Relaxed structures: Pm-3m NbIr3(111) on P-3m1 HfS2(0001)

3 cells of NbIr3(111) on 7 of HfS2(0001), with [1-21] along [5-4-10]; the film is strained by +0.9% and +0.9% in the plane and −0.2% along its normal. The learned potential PET-MAD placed the film on the substrate, for up to three pairs of terminations. DFT then relaxed up to 6 Å on each side of the interface, with the rest of the substrate held and the rest of the film rigid, and the same atoms of each slab alone.

The strained slab of Pm-3m NbIr3(111) alone (54 Ir and 18 Nb atoms), relaxed in r2SCAN+rVV10:
72
Lattice="-1.8149 9.4306 0 -7.2596 -6.287 0 0 0 25.6" pbc="T T F"
Nb -5.72 -4.865 7.257
Ir -7.569 -2.798 7.271
Ir -4.774 -2.259 7.276
Ir -2.124 -1.75 7.27
Ir -6.637 -0.107 7.27
Nb -3.905 0.375 7.257
Ir -1.192 0.941 7.27
Ir -8.404 1.932 7.277
Ir -5.754 2.441 7.27
Ir -2.959 2.98 7.277
Ir -4.822 5.132 7.27
Nb -2.09 5.614 7.257
Ir -6.929 -5.901 9.435
Ir -6.03 -3.304 9.435
Nb -3.305 -2.768 9.377
Ir -7.856 -1.192 9.44
Ir -5.114 -0.662 9.435
Ir -2.411 -0.144 9.44
Nb -6.934 1.424 9.377
Ir -4.215 1.935 9.435
Nb -1.49 2.471 9.377
Ir -6.041 4.048 9.44
Ir -3.299 4.577 9.435
Ir -2.4 7.174 9.435
Ir -7.239 -4.339 11.675
Ir -4.521 -3.815 11.672
Nb -6.331 -1.719 11.7
Ir -3.613 -1.193 11.672
Nb -0.887 -0.671 11.7
Ir -8.151 0.377 11.672
Ir -5.424 0.9 11.675
Ir -2.706 1.424 11.672
Ir -7.243 2.998 11.672
Nb -4.517 3.52 11.7
Ir -1.798 4.046 11.672
Ir -3.609 6.139 11.675
Nb -5.729 -4.861 13.906
Ir -7.546 -2.767 13.906
Ir -4.822 -2.242 13.907
Ir -2.101 -1.719 13.906
Ir -6.636 -0.146 13.906
Nb -3.914 0.378 13.906
Ir -1.191 0.902 13.906
Ir -8.452 1.95 13.907
Ir -5.731 2.473 13.906
Ir -3.008 2.998 13.907
Ir -4.821 5.093 13.906
Nb -2.099 5.617 13.906
Ir -6.942 -5.912 16.154
Ir -6.031 -3.287 16.156
Nb -3.311 -2.764 16.203
Ir -7.842 -1.196 16.156
Ir -5.127 -0.672 16.154
Ir -2.398 -0.148 16.156
Nb -6.941 1.427 16.203
Ir -4.216 1.953 16.156
Nb -1.496 2.475 16.203
Ir -6.028 4.043 16.156
Ir -3.312 4.567 16.154
Ir -2.401 7.192 16.156
Ir -7.278 -4.327 18.32
Ir -4.485 -3.793 18.321
Nb -6.332 -1.723 18.332
Ir -3.601 -1.235 18.32
Nb -0.887 -0.675 18.332
Ir -8.115 0.398 18.321
Ir -5.463 0.912 18.32
Ir -2.67 1.446 18.321
Ir -7.231 2.957 18.32
Nb -4.517 3.517 18.332
Ir -1.786 4.004 18.32
Ir -3.648 6.151 18.32
